Relaxed point defects in SbIn3Rh6S4 (P2/m)

Each is one defect in a periodic cell, named by the atoms that it adds and removes. Nearby atoms may have rearranged, and its site needn't be the most stable one. Unless it was free, the lattice is the bulk crystal's, which may come from another functional.

One interstitial S atom (In12Rh24S17Sb4, charge +2), loosely relaxed in r2SCAN:
57
Lattice="3.249 -5.6214 9.1005 3.249 5.6214 9.1005 -6.4959 0 9.0997" pbc="T T T"
Sb -0.018 0.001 0.043
S -0.028 -0.116 2.993
Rh 1.593 0.041 4.574
Rh -1.004 1.209 4.604
Sb -3.296 -0.027 4.713
In -0.049 -0.001 6.824
S 1.589 -2.782 7.447
S -3.298 0.013 7.476
S 1.635 2.811 7.543
Rh 0.646 -1.44 9.035
Rh 3.124 -2.518 9.091
Rh -1.674 0.106 9.06
Rh 0.92 1.332 9.132
Rh 0.779 4.2 9.126
Rh 3.257 2.942 9.164
S -0.086 -0.001 10.686
S 3.566 -2.891 11.3
In 0.885 -2.803 11.291
In -3.244 -0.062 11.399
In 1.586 2.806 11.393
S 3.33 0.1 12.004
S -1.723 -2.829 12.129
S -1.576 2.822 12.081
Rh 2.712 -1.739 13.147
In -4.838 -2.862 13.73
Rh -0.003 -2.635 13.744
Rh -2.503 -1.422 13.74
Rh 4.876 0.021 13.659
Rh 2.286 1.22 13.656
Rh -2.312 1.366 13.704
Rh 0.046 2.969 13.694
Rh 2.574 4.029 13.653
Rh -2.435 4.195 13.722
Rh -2.372 -4.266 13.781
Sb -0.054 0.005 13.762
In -4.722 2.744 13.974
S 1.794 -2.668 15.129
S -3.291 0.034 15.303
S 1.654 2.73 15.289
In 3.26 0 15.908
In -1.69 -2.773 15.995
In -1.601 2.811 15.954
S -0.014 -0.023 16.562
In 1.561 2.787 18.046
In 1.683 -2.801 18.103
Rh -0.934 -4.231 18.184
Rh -0.732 -1.456 18.183
Rh 1.624 0.034 18.17
Sb -3.24 0.052 18.176
Rh -0.914 1.351 18.167
Rh 4.138 1.36 18.152
Rh -0.776 4.19 18.18
S 3.209 0.019 19.802
S -1.567 2.812 19.823
S -0.89 -2.796 19.954
In 0.066 0.071 20.492
S -0.055 -0.043 24.429

One interstitial S atom (In12Rh24S17Sb4, charge +4), loosely relaxed in r2SCAN:
57
Lattice="3.249 -5.6214 9.1005 3.249 5.6214 9.1005 -6.4959 0 9.0997" pbc="T T T"
S -0.336 -0.206 3.023
In 1.597 2.74 4.539
Rh -0.958 1.317 4.55
In 0.069 -0.038 6.789
S 1.614 -2.822 7.465
S -3.239 0.019 7.516
S 1.628 2.834 7.454
Rh -1.59 -0.054 9.03
Sb 3.196 0.047 9.005
Rh 0.732 1.45 9.006
In -1.588 -2.775 9.088
Rh 0.956 -1.362 9.097
Rh 3.223 2.66 9.115
Rh -4.295 -1.112 9.268
S 0.091 0.038 10.669
S -4.809 0.357 11.031
In 1.643 -2.821 11.366
In 1.575 2.773 11.358
In -2.434 -0.145 11.489
S 3.227 -0.027 11.984
S -1.626 -2.844 12.073
S -1.663 2.775 12.068
Rh -4.902 -0.06 13.458
Rh 2.516 -1.468 13.618
Rh 4.843 0.043 13.577
Rh 2.295 1.309 13.61
Rh 0.008 3.042 13.613
Sb -0.049 -5.607 13.705
Rh -0.011 -2.643 13.689
Rh -2.538 -1.507 13.738
Rh -2.29 1.304 13.745
In 4.843 2.742 13.655
Rh -2.539 4.116 13.689
Sb 0.032 -0.032 13.831
Rh 2.483 4.083 13.827
S -3.383 -0.026 15.231
S 1.649 -2.792 15.263
S 1.545 2.675 15.317
In -1.616 -2.809 15.918
In 3.219 -0.01 15.9
In -1.662 2.844 15.939
S 0.065 0.122 16.54
Sb 6.305 0.057 17.852
Rh -0.992 -1.178 18.046
Rh -0.73 1.565 18.13
Rh -0.683 -4.05 18.162
Rh -3.213 -2.944 18.154
In 1.651 -2.737 18.154
Rh 4.104 -1.365 18.183
Rh 1.602 -0.013 18.212
Rh 4.014 1.429 18.201
S -1.572 -2.563 19.721
S 3.222 0.016 19.814
S -1.627 2.798 19.784
In 0.007 0.033 20.451
Rh 0.899 1.313 22.785
S -0.096 -0.033 24.315

One interstitial S atom (In12Rh24S17Sb4, charge -2), loosely relaxed in r2SCAN:
57
Lattice="3.249 -5.6214 9.1005 3.249 5.6214 9.1005 -6.4959 0 9.0997" pbc="T T T"
S -0.073 -0.053 2.88
Rh 1.524 -0.127 4.448
In 0.404 -0.299 6.757
S -3.419 -0.004 7.315
S 1.575 -2.733 7.598
S 1.537 2.78 7.592
Rh -1.459 0.985 7.874
Sb 3.247 5.591 9.119
Rh 0.886 -4.245 9.155
Rh 3.2 -2.609 9.215
Rh 0.571 -1.393 9.203
Sb 3.206 0.042 9.231
Rh 3.197 2.874 9.174
Rh 0.776 4.214 9.219
Rh 0.873 1.4 9.253
In -2.09 -0.208 10.075
S 0.18 0.021 11.041
In 1.575 -2.795 11.441
In 1.633 2.787 11.461
S -1.625 -2.864 12.102
S 3.166 -0.056 12.121
S -1.603 2.855 12.155
S -3.155 0.028 12.253
Rh 2.457 -4.212 13.583
In 4.834 2.767 13.639
Rh 2.284 4.241 13.63
Rh 0.001 -3.041 13.714
In 4.808 -2.787 13.69
Rh 4.83 -0.056 13.67
Rh 2.458 1.398 13.729
Rh -2.332 -1.485 13.764
Rh 2.36 -1.424 13.806
Sb 0.045 -0.029 13.83
Rh -2.561 1.605 13.758
Rh -0.003 2.699 13.753
Sb -0.063 5.594 13.766
S 1.605 -2.988 15.333
S 1.655 2.823 15.319
S -3.291 0.008 15.39
In -1.68 -2.794 15.999
In 3.241 -0.039 16.004
In -1.741 2.78 15.978
S -0.032 -0.066 16.653
Rh -0.973 -4.257 18.109
In 1.558 2.709 18.085
Rh -0.83 4.124 18.079
Rh -0.928 1.333 18.238
Rh -0.78 -1.466 18.31
Rh 1.604 0.055 18.253
In 1.618 -2.633 18.579
S -1.586 2.869 19.819
S -1.619 -2.91 19.856
S 3.21 0.047 19.883
In -0.048 0.023 20.536
Rh 0.891 -1.283 22.813
Rh 0.688 1.425 22.805
S -0.081 0.02 24.422

Rh in place of one In atom (In11Rh25S16Sb4, charge +2), relaxed in r2SCAN:
56
Lattice="3.249 -5.6214 9.1005 3.249 5.6214 9.1005 -6.4959 0 9.0997" pbc="T T T"
S -0.027 -0.046 2.878
Rh -0.733 -1.444 4.531
Rh -0.904 1.329 4.494
In 1.61 -2.84 4.698
In 0.032 -0.018 6.785
S -3.202 0.028 7.396
S 1.667 -2.814 7.538
S 1.682 2.766 7.557
In -1.578 -2.754 8.98
Rh -1.58 -0.025 8.996
Rh 0.957 -1.345 9.158
Rh 0.767 1.418 9.161
Sb 3.246 0.045 9.288
Rh 3.235 2.679 9.272
S -0.105 0 10.733
Rh -3.064 -1.088 11.26
In 1.632 -2.818 11.376
In 1.546 2.812 11.41
S 3.242 0.028 12.042
S -1.683 -2.703 12.1
S -1.686 2.779 12.052
Rh -4.77 -0.023 13.367
In -4.856 2.745 13.527
Rh 0.029 -2.539 13.622
Rh 2.571 -1.473 13.625
Rh 4.86 0.057 13.647
Rh -0.025 2.992 13.632
Sb -0.017 -5.615 13.673
Rh -2.336 -4.254 13.665
Sb -0.031 0.054 13.743
Rh 2.287 1.341 13.672
Rh -2.328 1.359 13.756
Rh -2.496 -1.421 13.856
S 1.671 -2.811 15.218
S -3.401 0.069 15.289
S 1.612 2.846 15.258
In 3.226 -0.017 15.924
In -1.688 2.776 15.911
In -1.604 -2.827 15.978
S -0.023 -0.004 16.597
Rh -1.087 4.344 17.964
Rh -0.694 -4.17 18.129
Sb 6.418 -0.012 18.143
In 1.635 -2.787 18.224
Rh 4.128 -1.37 18.189
Rh 1.608 -0.047 18.176
Rh -0.687 1.539 18.178
Rh 3.961 1.451 18.213
Rh -3.214 -3.061 18.277
Rh -0.969 -1.313 18.254
S -1.541 -2.885 19.813
S 3.195 0.007 19.813
S -1.378 2.972 19.809
In 0.008 0.017 20.476
Rh 0.719 -1.444 22.755
S -0.051 0.003 24.351

Rh in place of one In atom (In11Rh25S16Sb4, charge -2), relaxed in r2SCAN:
56
Lattice="3.249 -5.6214 9.1005 3.249 5.6214 9.1005 -6.4959 0 9.0997" pbc="T T T"
Sb -0.027 0.011 0.067
S 0.108 -0.017 2.913
In 1.623 -2.767 4.578
Rh 1.619 -0.037 4.645
In 0.065 0.042 6.778
S -3.276 0.047 7.338
S 1.628 -2.786 7.55
S 1.601 2.796 7.58
Rh -1.588 0.09 8.795
Rh 0.729 -4.171 9.131
Rh 3.254 -2.98 9.171
Rh 0.852 -1.358 9.185
Sb 3.202 0.049 9.226
Rh 0.777 1.4 9.245
Rh 3.259 2.671 9.217
Rh 0.887 4.269 9.172
S -0.341 -0.096 10.749
Rh -2.568 -1.231 10.997
In 1.603 -2.801 11.382
In 1.582 2.82 11.407
S 3.239 0.052 12.027
S -1.699 2.691 12.062
S -1.633 -2.859 12.18
Rh 2.539 -4.148 13.546
Rh 2.288 -1.306 13.605
Rh 4.854 -0.057 13.629
Sb -0.035 0.007 13.623
Rh 2.509 1.487 13.648
Rh -0.025 2.637 13.631
Rh 2.291 4.307 13.576
Rh 0.04 -3.014 13.712
Sb -0.028 5.599 13.693
Rh -2.33 -1.348 13.762
Rh -2.522 1.443 13.804
S 1.622 2.858 15.24
S 1.777 -2.81 15.251
S -3.294 -0.005 15.362
In 3.235 -0.001 15.929
In -1.725 2.777 15.923
In -1.65 -2.784 15.952
S -0.038 0.041 16.605
Rh -1.02 4.324 17.941
In 1.648 2.85 18.044
Rh -0.738 -4.141 18.063
In 1.633 -2.772 18.194
Rh -0.962 -1.304 18.216
Rh 1.602 -0.031 18.175
Rh -0.737 1.525 18.215
S -1.526 -2.877 19.798
S 3.177 0.031 19.835
S -1.354 3.051 19.848
In -0.015 0.023 20.477
In -1.606 -2.796 22.672
Rh 0.895 -1.368 22.724
Rh 0.717 1.416 22.852
S -0.093 -0.101 24.388

Rh in place of one In atom (In11Rh25S16Sb4, charge -4), relaxed in r2SCAN:
56
Lattice="3.249 -5.6214 9.1005 3.249 5.6214 9.1005 -6.4959 0 9.0997" pbc="T T T"
S -0.011 0.135 2.93
Rh -0.725 -1.406 4.466
Rh -0.791 1.402 4.707
In 0.045 -0.019 6.839
S 1.616 -2.809 7.398
S -3.236 0.053 7.524
S 1.663 2.703 7.463
Rh 0.903 -1.365 9.029
Rh 0.99 4.268 9.028
Sb 3.232 -5.568 9.066
In -1.578 -2.787 9.103
Rh -1.622 -0.052 9.121
Sb 3.214 -0.035 9.106
Rh 0.74 1.442 9.167
S 0.017 -0.065 10.72
In -3.229 0.004 11.369
In 1.618 2.844 11.351
Rh 0.742 -3.928 11.663
S -1.368 -2.872 12.023
S 3.204 -0.077 12.017
S -1.612 2.839 12.043
Rh -2.312 -4.256 13.618
Rh -2.446 -1.461 13.579
Rh -4.831 0.027 13.608
Rh 2.304 1.366 13.573
In -4.861 2.8 13.634
Sb 0.068 -5.524 13.672
Rh 2.53 -1.427 13.73
Sb 0.012 -0.026 13.681
Rh -2.287 1.348 13.665
Rh 0 3.053 13.656
Rh 0.009 -2.632 13.918
S 1.672 2.861 15.215
S -3.236 -0.029 15.258
S 1.716 -2.752 15.388
In -1.671 -2.764 15.943
In 3.26 0.024 15.884
In -1.609 2.823 15.916
S -0.015 0.025 16.575
Rh -3.244 -2.948 18.082
Rh 1.645 -0.084 18.143
Rh 3.987 1.44 18.063
Rh -0.747 -4.137 18.236
In 1.632 -2.791 18.222
Rh -0.949 -1.307 18.227
Rh -0.683 1.505 18.186
Rh -3.224 2.588 18.188
Rh -0.958 4.31 18.174
S -1.728 -2.786 19.811
S 3.228 -0.126 19.753
S -1.611 2.832 19.808
In 0.032 0.028 20.453
Rh -1.63 0.096 22.679
In -1.593 2.817 22.666
Rh 0.726 -1.442 22.756
S -0.037 0.034 24.317

Rh in place of one In atom (In11Rh25S16Sb4, charge +1, atomic moments summing to 1 μB), loosely relaxed in r2SCAN:
56
Lattice="3.249 -5.6214 9.1005 3.249 5.6214 9.1005 -6.4959 0 9.0997" pbc="T T T"
S -0.016 -0.053 2.888
Rh -0.728 -1.45 4.542
In 1.614 -2.841 4.694
In 0.038 -0.019 6.787
S -3.21 0.023 7.394
S 1.666 -2.807 7.541
S 1.676 2.771 7.545
In -1.587 -2.76 8.987
Rh -1.587 -0.023 8.988
Rh 0.72 -4.171 9.119
Rh 0.891 4.254 9.1
Rh 0.933 -1.346 9.157
Rh 0.77 1.421 9.163
Sb 3.238 0.039 9.286
Rh 3.237 2.676 9.26
S -0.114 0.007 10.731
Rh -3.069 -1.069 11.255
In 1.633 -2.812 11.376
In 1.567 2.813 11.411
S 3.245 0.022 12.048
S -1.679 2.775 12.048
S -1.684 -2.695 12.09
Rh -4.783 -0.024 13.416
In -4.851 2.744 13.529
Rh 2.343 -4.291 13.59
Rh 0.027 -2.537 13.625
Rh 2.57 -1.475 13.63
Rh -0.019 2.985 13.627
Rh -2.334 -4.25 13.664
Sb -0.033 0.06 13.726
Rh 4.865 0.054 13.654
Rh 2.297 1.34 13.677
Rh -2.344 1.356 13.742
Rh -2.485 -1.428 13.856
S 1.671 -2.815 15.22
S -3.384 0.056 15.302
S 1.61 2.842 15.261
In 3.234 -0.02 15.93
In -1.697 2.763 15.897
In -1.604 -2.824 15.977
S -0.025 0.007 16.592
Rh -1.095 4.329 17.946
Rh -0.695 -4.168 18.116
In 1.634 -2.79 18.226
Rh -0.969 -1.305 18.243
Rh 1.606 -0.056 18.175
Sb 6.425 0.004 18.171
Rh -0.703 1.539 18.175
Rh -3.213 -3.033 18.277
S -1.527 -2.882 19.81
S 3.195 0.004 19.809
S -1.403 2.971 19.815
In 0.006 0.016 20.473
Rh 0.724 -1.443 22.746
Sb 3.231 0.002 22.764
S -0.042 0.001 24.35

Rh in place of one Sb atom (In12Rh25S16Sb3, charge -2), relaxed in r2SCAN:
56
Lattice="3.249 -5.6214 9.1005 3.249 5.6214 9.1005 -6.4959 0 9.0997" pbc="T T T"
Rh -0.006 -0.014 0.57
S 0.01 0.009 2.788
In 0.01 -0.021 6.77
S 1.671 -2.945 7.512
S -3.282 0.003 7.464
S 1.656 2.888 7.501
Rh -1.61 -0.047 9.004
Rh 0.859 1.392 9.044
In -1.607 -2.807 9.082
Rh -4.119 -1.353 9.098
Rh 0.883 -1.432 9.072
Rh 3.257 2.876 9.147
Rh 0.754 4.188 9.133
Rh 0.87 -4.265 9.213
Rh 3.269 -2.927 9.171
S -0.008 -0.006 10.663
In -3.203 -0.003 11.324
In 1.604 2.764 11.329
In 1.597 -2.758 11.365
S -1.637 -2.785 12.045
S 3.284 -0.023 12.015
S -1.637 2.798 12.039
Rh 2.305 -4.293 13.549
Rh -4.893 0.077 13.549
Rh 2.523 4.174 13.512
Rh 2.541 -1.471 13.609
Rh 2.356 1.345 13.609
In -4.855 2.796 13.648
Sb -0.014 5.599 13.631
Rh -2.319 -4.276 13.668
Rh 0 -2.602 13.655
Rh -2.539 -1.458 13.683
Sb -0.007 0.026 13.701
Rh -2.348 1.348 13.68
Rh 0.01 2.933 13.651
Rh -2.48 4.184 13.666
S 1.659 -2.823 15.225
S 1.69 2.849 15.225
S -3.337 -0.002 15.251
In -1.668 -2.836 15.948
In -1.643 2.863 15.944
In 3.309 0.019 15.953
S 0.017 0.032 16.57
In 1.641 -2.822 18.111
Rh -0.734 -4.165 18.162
Rh -0.881 -1.364 18.157
Sb -3.254 0.011 18.167
Rh 1.62 0.016 18.199
Rh -0.839 1.449 18.163
S -1.564 -2.812 19.795
S 3.205 -0.029 19.834
S -1.601 2.857 19.815
In 0 0.011 20.451
Rh -1.602 0.041 22.744
In -1.627 2.782 22.731
S -0.005 -0.003 24.393

Rh in place of one Sb atom (In12Rh25S16Sb3, charge -1, atomic moments summing to 1.1 μB), relaxed in r2SCAN:
56
Lattice="3.249 -5.6214 9.1005 3.249 5.6214 9.1005 -6.4959 0 9.0997" pbc="T T T"
Rh -0.001 -0.007 0.501
S 0.016 0 2.765
In 0.005 -0.008 6.759
S 1.673 -2.935 7.51
S -3.287 0.002 7.464
S 1.654 2.9 7.505
Rh -1.616 -0.028 9.007
Rh 0.853 1.401 9.047
In -1.608 -2.805 9.081
Rh -4.102 -1.372 9.093
Rh 0.872 -1.422 9.059
Sb 3.237 0.007 9.067
Rh 3.26 2.863 9.144
Rh 0.857 -4.252 9.202
Rh 3.268 -2.89 9.175
Rh 0.804 4.225 9.156
S -0.012 -0.004 10.662
In -3.19 -0.007 11.334
In 1.594 2.75 11.34
In 1.593 -2.751 11.363
S -1.644 -2.792 12.045
S 3.283 -0.022 12.017
S -1.641 2.801 12.048
Rh 2.307 -4.301 13.537
Rh -4.889 0.079 13.537
Rh 2.535 4.168 13.505
Rh -0.001 -2.606 13.648
Rh 2.536 -1.472 13.608
Rh 2.349 1.344 13.615
In -4.856 2.794 13.643
Rh -2.323 -4.279 13.672
Rh -2.538 -1.461 13.684
Sb -0.003 0.022 13.707
Rh -2.337 1.344 13.69
Rh 0.012 2.955 13.653
Rh -2.485 4.182 13.677
S 1.663 -2.838 15.216
S -3.342 -0.005 15.248
S 1.693 2.861 15.219
In -1.656 -2.834 15.944
In 3.303 0.02 15.949
In -1.641 2.858 15.943
S 0.024 0.025 16.57
In 1.639 -2.824 18.126
Rh -0.785 -4.197 18.177
Rh -0.872 -1.371 18.158
Rh 1.621 -0.002 18.208
Rh -0.837 1.433 18.173
S -1.562 -2.811 19.804
S 3.205 -0.012 19.844
S -1.596 2.846 19.818
In 0.001 -0.005 20.465
Sb 3.234 -0.013 22.725
In -1.624 2.776 22.733
Rh -1.606 0.036 22.753
S -0.011 0 24.403

Rh in place of one S atom (In12Rh25S15Sb4, charge -1), relaxed in r2SCAN:
56
Lattice="3.249 -5.6214 9.1005 3.249 5.6214 9.1005 -6.4959 0 9.0997" pbc="T T T"
Rh 0.403 0.827 2.364
Rh -0.705 -1.292 4.347
Rh 1.581 0.084 4.623
Rh -0.892 1.369 4.626
In 1.593 2.793 4.625
In -0.019 -0.008 6.865
S 1.618 -2.831 7.536
S -3.212 -0.01 7.503
S 1.573 2.749 7.497
Sb 3.214 -0.012 9.103
Rh -4.265 1.248 9.12
Rh 0.742 4.135 9.113
Rh 3.246 -2.593 9.168
Rh 0.709 -1.482 9.161
Rh -1.673 0.019 9.197
Rh 0.879 1.31 9.161
In -1.636 2.734 9.156
Sb 3.181 5.472 9.169
S -0.032 -0.027 10.767
In 1.616 -2.842 11.436
In -3.359 -0.096 11.43
In 1.688 2.876 11.364
S -1.654 -2.815 12.042
S 3.267 0 12.033
S -1.662 2.784 12.057
Sb 0.091 -5.611 13.529
Rh 2.357 1.411 13.618
In 4.837 2.823 13.576
Rh -0.015 -2.615 13.657
Rh -2.546 -1.498 13.697
Rh 2.481 -1.401 13.658
Sb 0.026 0.032 13.68
Rh -2.298 1.314 13.713
Rh 0.007 3.003 13.65
Rh -2.533 4.131 13.691
S 1.742 3 15.134
S 1.597 -2.76 15.278
S -3.285 -0.025 15.279
In 3.265 0.042 15.923
In -1.58 2.787 15.903
In -1.651 -2.858 15.952
S 0.005 -0.095 16.552
Rh -0.729 4.087 18.112
Rh -0.711 -1.541 18.191
Rh 1.607 0.014 18.175
Rh -0.914 1.264 18.156
In 1.623 2.753 18.207
Rh -3.242 2.857 18.165
Rh 4.139 1.326 18.26
S 3.187 -0.047 19.803
S -1.59 2.751 19.762
S -1.638 -2.864 19.865
In 0.003 -0.039 20.481
Rh -1.614 0.054 22.745
Rh 0.985 1.292 22.754
S -0.014 -0.003 24.352

In in place of one Rh atom (In13Rh23S16Sb4, charge +2), relaxed in r2SCAN:
56
Lattice="3.249 -5.6214 9.1005 3.249 5.6214 9.1005 -6.4959 0 9.0997" pbc="T T T"
Sb -0.003 0.006 0.039
S 0.023 -0.002 2.913
Rh 1.624 0.004 4.547
In 0.142 -0.002 6.729
S -3.365 0.012 7.292
S 1.596 -2.823 7.502
S 1.585 2.809 7.512
Rh 0.848 -4.225 9.137
Rh -4.026 -1.398 9.092
Rh 0.759 -1.411 9.072
In -1.62 0.001 9.1
Rh -3.997 1.416 9.119
Rh 0.782 1.404 9.099
Rh 0.848 4.231 9.143
S 0.13 -0.008 10.901
In 1.606 -2.801 11.378
In 1.605 2.803 11.382
In -3.391 0 11.464
S -1.644 -2.8 12.04
S 3.264 0.001 12.02
S -1.641 2.781 12.043
Rh 2.41 -4.225 13.61
Rh 0.001 -2.806 13.647
Rh 2.437 -1.404 13.626
Rh 2.423 1.4 13.639
Rh 0.001 2.815 13.648
Rh 2.43 4.216 13.594
Rh -2.432 -4.216 13.668
Rh -2.412 -1.395 13.683
Sb 0.014 0.003 13.687
Rh -2.423 1.406 13.701
Rh -2.424 4.223 13.655
S 1.646 -2.818 15.253
S -3.271 0.005 15.281
S 1.644 2.843 15.251
In -1.605 -2.821 15.915
In 3.25 -0.004 15.912
In -1.604 2.822 15.913
S 0.026 -0.007 16.557
Rh -3.246 -2.816 18.197
In 1.633 -2.68 18.218
Rh -0.851 -1.393 18.156
Sb -3.244 -0.003 18.157
Rh 1.624 0.001 18.196
Rh -0.847 1.396 18.151
In 1.619 2.685 18.176
Rh -3.247 2.815 18.196
S -1.591 -2.799 19.791
S 3.22 0.011 19.837
S -1.583 2.819 19.781
In -0.002 0.006 20.481
In -1.622 -2.8 22.747
Rh -1.623 0.002 22.746
Sb 3.235 0 22.71
In -1.623 2.801 22.746
S -0.015 0.002 24.374

In in place of one S atom (In13Rh24S15Sb4, charge +1), relaxed in r2SCAN:
56
Lattice="3.249 -5.6214 9.1005 3.249 5.6214 9.1005 -6.4959 0 9.0997" pbc="T T T"
S 0.049 0.019 2.947
In 1.603 -2.783 4.585
Rh -0.908 -1.334 4.553
Rh -0.705 1.459 4.556
In 0.033 -0.038 6.84
S 1.66 -2.778 7.512
S -3.199 -0.063 7.476
S 1.637 2.799 7.511
Rh -4.206 1.276 9.042
Rh 0.986 -4.276 9.113
Sb 3.25 0.03 9.126
Rh -1.616 0.051 9.116
Rh 0.953 1.328 9.132
Rh 0.753 4.176 9.121
Rh 0.76 -1.478 9.153
S -0.01 -0.027 10.723
In 1.649 -2.828 11.391
In -3.259 -0.079 11.391
In 1.646 2.841 11.38
In -2.086 2.995 11.501
S -1.658 -2.847 12.069
S 3.297 0.012 12.052
Sb -0.02 0.046 13.469
Rh -0.06 2.679 13.548
Rh -0.015 -3.042 13.642
Rh 2.306 -1.318 13.621
Rh 2.477 1.463 13.623
Sb 0.007 5.578 13.635
Rh -2.284 -1.334 13.681
Rh -4.855 -0.083 13.674
Rh 4.854 -0.042 13.721
Rh -2.464 1.438 13.659
In -4.83 2.838 13.723
Rh -2.553 -4.12 13.754
S 1.619 -2.795 15.214
S 1.527 2.807 15.174
S -3.232 0.028 15.266
In 3.207 0.047 15.932
In -1.653 2.786 15.913
In -1.591 -2.775 15.955
S -0.012 -0.149 16.684
In 1.75 -2.897 17.773
Rh -3.17 -2.538 18.173
Rh 1.662 0.088 18.209
Rh -0.928 1.28 18.216
In 1.639 2.779 18.196
Rh -3.232 2.975 18.223
Rh -0.707 4.126 18.176
Rh -0.51 -1.584 18.466
S 3.27 0.03 19.825
S -1.597 2.809 19.818
S -1.673 -2.966 19.862
In -0.037 0.19 20.57
Rh 0.954 -1.268 22.865
S -0.049 0.047 24.437
Sb -0.006 -0.025 27.215

In in place of one S atom (In13Rh24S15Sb4, charge -1), relaxed in r2SCAN:
56
Lattice="3.249 -5.6214 9.1005 3.249 5.6214 9.1005 -6.4959 0 9.0997" pbc="T T T"
S 0.077 0.029 2.968
In 1.634 -2.768 4.576
Rh -0.87 -1.322 4.559
In 0.031 -0.021 6.851
S 1.533 -2.831 7.523
S -3.207 -0.046 7.485
S 1.552 2.831 7.552
Rh 3.217 -2.625 9.091
Rh -1.625 0.085 9.131
Rh 0.97 1.278 9.13
Rh 3.203 3.016 9.131
Rh 0.696 -1.517 9.175
Rh 0.587 4.071 9.25
S -0.009 -0.037 10.749
In 1.639 -2.824 11.4
In -3.266 0.034 11.386
In 1.719 2.792 11.426
In -1.479 2.879 11.574
S -1.689 -2.848 12.091
S 3.303 -0.002 12.062
Rh 2.547 -4.15 13.645
Rh -0.021 -3.053 13.638
Rh 2.295 -1.31 13.644
Sb -0.021 0.069 13.568
Rh -2.489 1.45 13.592
Rh 2.543 1.46 13.645
Sb 0.007 5.552 13.603
Rh -2.563 -4.152 13.749
Rh -2.287 -1.332 13.709
Rh 4.872 -0.084 13.722
Rh -4.835 -0.044 13.707
Rh 0.088 2.639 13.722
S 1.61 -2.807 15.221
S -3.187 0.079 15.301
S 1.747 2.825 15.325
In -1.658 -2.801 15.926
In -1.6 2.789 15.877
In 3.239 0.01 15.956
S 0.014 -0.002 16.587
In 1.547 -2.862 17.796
Rh -0.958 -4.286 18.13
Sb -3.244 -0.014 18.074
Rh -0.734 -1.465 18.18
Rh 1.608 0.133 18.201
Rh -0.949 1.347 18.176
Rh 4.226 1.273 18.242
In 1.587 2.809 18.204
Rh -0.755 4.174 18.194
S -1.651 -2.825 19.783
S -1.627 2.809 19.816
S 3.191 0.033 19.864
In -0.03 0.004 20.511
In -1.562 -2.791 22.69
Rh 0.964 -1.304 22.773
S -0.008 -0.034 24.423
Sb -0.005 -0.006 27.199

Sb in place of one Rh atom (In12Rh23S16Sb5, charge +2), loosely relaxed in r2SCAN:
56
Lattice="3.249 -5.6214 9.1005 3.249 5.6214 9.1005 -6.4959 0 9.0997" pbc="T T T"
S -0.034 -0.013 2.948
Sb -3.272 -0.001 4.586
Rh 1.542 -0.027 4.621
In 0.017 -0.015 6.773
S -3.171 -0.011 7.432
S 1.547 -2.84 7.481
S 1.531 2.825 7.48
Rh 0.694 -1.442 9.044
Rh 0.883 -4.256 9.143
Rh 3.183 -2.677 9.074
Rh 0.748 1.416 9.064
Rh 3.196 2.729 9.054
Rh 0.853 4.229 9.153
Sb -1.491 0.008 9.483
S 0.611 -0.028 10.967
In 1.634 -2.839 11.384
In 1.621 2.83 11.389
In -3.602 -0.018 11.47
S -1.653 -2.806 12.038
S -1.655 2.762 12.033
S 3.368 0.02 12.063
Rh 2.363 -4.22 13.639
In 4.862 -2.809 13.646
Rh -0.001 -2.7 13.64
Rh 2.491 -1.4 13.617
Rh -0.017 2.641 13.631
Rh 2.33 4.219 13.631
Rh -2.366 -4.229 13.701
Rh -2.454 -1.398 13.661
Sb -0.006 -0.023 13.653
Rh -2.516 1.405 13.657
Rh 2.479 1.399 13.657
In 4.871 2.794 13.677
Rh -2.37 4.206 13.675
S 1.632 -2.777 15.259
S -3.287 -0.001 15.276
S 1.599 2.787 15.262
In -1.622 -2.777 15.913
In 3.246 -0.006 15.922
In -1.624 2.763 15.894
S 0.029 -0.024 16.557
In 1.612 -2.678 18.135
Sb -3.206 -0.001 18.088
Rh -0.833 1.393 18.144
In 1.606 2.664 18.108
Rh -0.876 -4.221 18.16
Rh -0.813 -1.416 18.17
Rh 1.637 -0.003 18.189
Rh -0.884 4.212 18.164
S -1.66 -2.811 19.772
S 3.215 0.005 19.848
S -1.653 2.793 19.765
In 0.012 -0.003 20.5
Rh -1.582 -0.006 22.829
S 0.055 -0.014 24.418
Sb 0.004 0.003 27.197

Sb in place of one S atom (In12Rh24S15Sb5, charge +1), loosely relaxed in r2SCAN:
56
Lattice="3.249 -5.6214 9.1005 3.249 5.6214 9.1005 -6.4959 0 9.0997" pbc="T T T"
S 0.024 0 2.934
Rh -0.919 -1.332 4.543
In 0.014 -0.004 6.834
S 1.616 -2.8 7.518
S -3.204 -0.023 7.474
S 1.63 2.777 7.501
Rh 0.752 -4.176 9.126
Rh 3.254 -3.04 9.112
In -1.614 -2.786 9.097
Rh -4.175 -1.325 9.089
Rh -1.614 -0.064 9.094
Sb 3.241 0.005 9.122
Rh 0.733 1.44 9.121
Rh 3.247 2.647 9.134
Rh 0.916 4.271 9.092
Rh 0.955 -1.354 9.164
S -0.023 -0.005 10.733
In 1.631 -2.843 11.387
In -3.265 0.003 11.383
In 1.627 2.818 11.389
Sb -1.658 2.824 11.808
S 3.292 0.009 12.041
S -1.669 -2.854 12.071
Rh 2.545 -4.157 13.633
Rh -0.012 -3.034 13.643
In -4.865 -2.774 13.643
Rh 2.301 -1.315 13.621
Sb -0.029 -0.005 13.607
Rh 2.545 1.471 13.625
Rh -2.543 -4.167 13.723
Rh -2.329 -1.363 13.687
Rh -4.87 -0.058 13.651
Rh 4.88 -0.048 13.67
Rh -2.518 1.395 13.708
Rh 0.055 2.58 13.704
Sb -0.001 5.581 13.683
Rh -2.304 4.319 13.759
S 1.635 -2.807 15.215
S -3.297 -0.034 15.319
S 1.717 2.815 15.291
In -1.642 -2.806 15.923
In 3.247 0.019 15.914
In -1.625 2.785 15.914
S 0.002 0.015 16.559
In 1.637 -2.761 17.927
Rh -0.719 -4.153 18.119
Rh -0.957 -1.319 18.143
Rh 1.626 -0.003 18.14
Rh -0.744 1.455 18.183
S -1.586 -2.814 19.782
S 3.213 0.008 19.798
S -1.589 2.815 19.813
In -0.001 0.015 20.488
In -1.581 -2.783 22.755
S -0.058 0.027 24.441
Sb -0.008 -0.022 27.256
